Relaxed surfaces of TlIF4 (P4/m)

Miller indices refer to the conventional cell with roughly a = 5.8 Å, c = 3.9 Å. A slab's termination, or an adsorbate's site, needn't be the most stable one. Unless it was free, the lattice is the bulk crystal's, which may come from another functional.

A (001) slab (32 F, 8 I and 8 Tl atoms), relaxed in r2SCAN+rVV10 with the first 22 atoms held:
48
Lattice="5.8368 0 0 0 11.6736 0 0 0 30.3327" pbc="T T F"
I 0 0 13.175
F 1.682 1.166 13.175
F 4.671 1.682 13.175
F 1.166 4.154 13.175
F 4.154 4.671 13.175
I 0 5.837 13.175
F 1.682 7.002 13.175
F 4.671 7.519 13.175
F 1.166 9.991 13.175
F 4.154 10.508 13.175
Tl 2.918 2.918 15.166
Tl 2.918 8.755 15.166
I 0 0 17.158
F 1.682 1.166 17.158
F 4.671 1.682 17.158
F 1.166 4.154 17.158
F 4.154 4.671 17.158
I 0 5.837 17.158
F 1.682 7.002 17.158
F 4.671 7.519 17.158
F 1.166 9.991 17.158
F 4.154 10.508 17.158
Tl 2.918 8.755 7.323
F 1.666 6.811 8.451
F 4.171 10.699 8.451
F 4.539 7.92 9.055
F 1.298 9.59 9.055
I 5.767 6.226 9.419
I 0.07 11.284 9.419
F 4.983 1.271 9.952
F 0.854 4.566 9.952
F 1.656 0.342 10.376
F 4.181 5.495 10.376
Tl 2.918 2.918 11.277
Tl 2.918 8.755 11.35
Tl 2.918 2.918 18.982
Tl 2.918 8.755 19.056
F 1.656 6.178 19.957
F 4.181 11.332 19.957
F 4.983 7.108 20.38
F 0.854 10.402 20.38
I 5.767 0.389 20.914
I 0.07 5.448 20.914
F 4.539 2.083 21.278
F 1.298 3.753 21.278
F 1.666 0.974 21.882
F 4.171 4.863 21.882
Tl 2.918 2.918 23.01

A (211) slab (20 F, 5 I and 5 Tl atoms), relaxed in r2SCAN+rVV10 with the first 14 atoms held:
30
Lattice="7.0664 0 0 2.5759 8.7958 0 0 0 26.5222" pbc="T T F"
I 2.576 1.049 11.078
Tl 3.864 5.447 11.078
F 3.762 8.362 11.321
F 6.434 4.136 11.566
F 3.539 0.424 12.772
F 1.72 4.994 13.018
I 7.397 3.511 13.261
Tl 8.685 7.909 13.261
F 6.007 2.028 13.504
F 4.189 6.597 13.75
F 1.293 2.886 14.956
F 6.542 7.455 15.202
Tl 3.864 1.574 15.444
I 5.152 5.972 15.444
F 5.789 8.108 8.284
F 5.983 5.38 9.005
Tl 6.115 2.653 9.245
I 7.066 7.111 9.384
F 1.531 1.732 9.493
F 5.415 0.079 9.703
F 8.551 6.324 10.627
F 3.901 2.606 10.786
F 3.826 4.416 15.736
F 6.243 0.698 15.895
F 2.313 6.942 16.819
F 6.196 5.289 17.029
I 3.238 8.706 17.138
Tl 1.613 4.368 17.278
F 1.744 1.641 17.517
F 4.515 7.709 18.238

A (001) slab (48 F, 12 I and 12 Tl atoms), relaxed in r2SCAN+rVV10 with the first 22 atoms held:
72
Lattice="5.8368 0 0 0 11.6736 0 0 0 38.299" pbc="T T F"
I 0 0 17.158
F 1.682 1.166 17.158
F 4.671 1.682 17.158
F 1.166 4.154 17.158
F 4.154 4.671 17.158
I 0 5.837 17.158
F 1.682 7.002 17.158
F 4.671 7.519 17.158
F 1.166 9.991 17.158
F 4.154 10.508 17.158
Tl 2.918 2.918 19.15
Tl 2.918 8.755 19.15
I 0 0 21.141
F 1.682 1.166 21.141
F 4.671 1.682 21.141
F 1.166 4.154 21.141
F 4.154 4.671 21.141
I 0 5.837 21.141
F 1.682 7.002 21.141
F 4.671 7.519 21.141
F 1.166 9.991 21.141
F 4.154 10.508 21.141
Tl 2.918 8.755 7.39
F 1.656 6.849 8.568
F 4.18 10.661 8.568
F 4.568 7.805 9.041
F 1.269 9.706 9.041
I 5.789 6.155 9.514
I 0.048 11.355 9.514
F 4.883 1.292 10.096
F 0.954 4.545 10.096
F 1.631 0.451 10.462
F 4.206 5.386 10.462
Tl 2.918 8.755 11.336
Tl 2.918 2.918 11.432
F 1.608 7.178 13.117
F 4.547 7.4 13.119
F 1.29 10.11 13.119
F 4.229 10.332 13.117
I 0.04 5.849 13.245
I 5.796 11.661 13.245
F 1.481 1.305 13.427
F 4.481 1.527 13.401
F 1.356 4.309 13.401
F 4.355 4.532 13.427
Tl 2.918 8.755 15.198
Tl 2.918 2.918 15.29
Tl 2.918 8.755 23.009
Tl 2.918 2.918 23.101
F 1.481 7.142 24.872
F 4.481 7.364 24.898
F 1.356 10.146 24.898
F 4.355 10.369 24.872
I 0.04 0.013 25.054
I 5.796 5.824 25.054
F 1.608 1.341 25.182
F 4.547 1.563 25.18
F 1.29 4.273 25.18
F 4.229 4.495 25.182
Tl 2.918 8.755 26.867
Tl 2.918 2.918 26.963
F 1.631 6.288 27.837
F 4.206 11.223 27.837
F 4.883 7.129 28.203
F 0.954 10.382 28.203
I 5.789 0.318 28.785
I 0.048 5.519 28.785
F 4.568 1.968 29.258
F 1.269 3.869 29.258
F 1.656 1.012 29.731
F 4.18 4.825 29.731
Tl 2.918 2.918 30.909
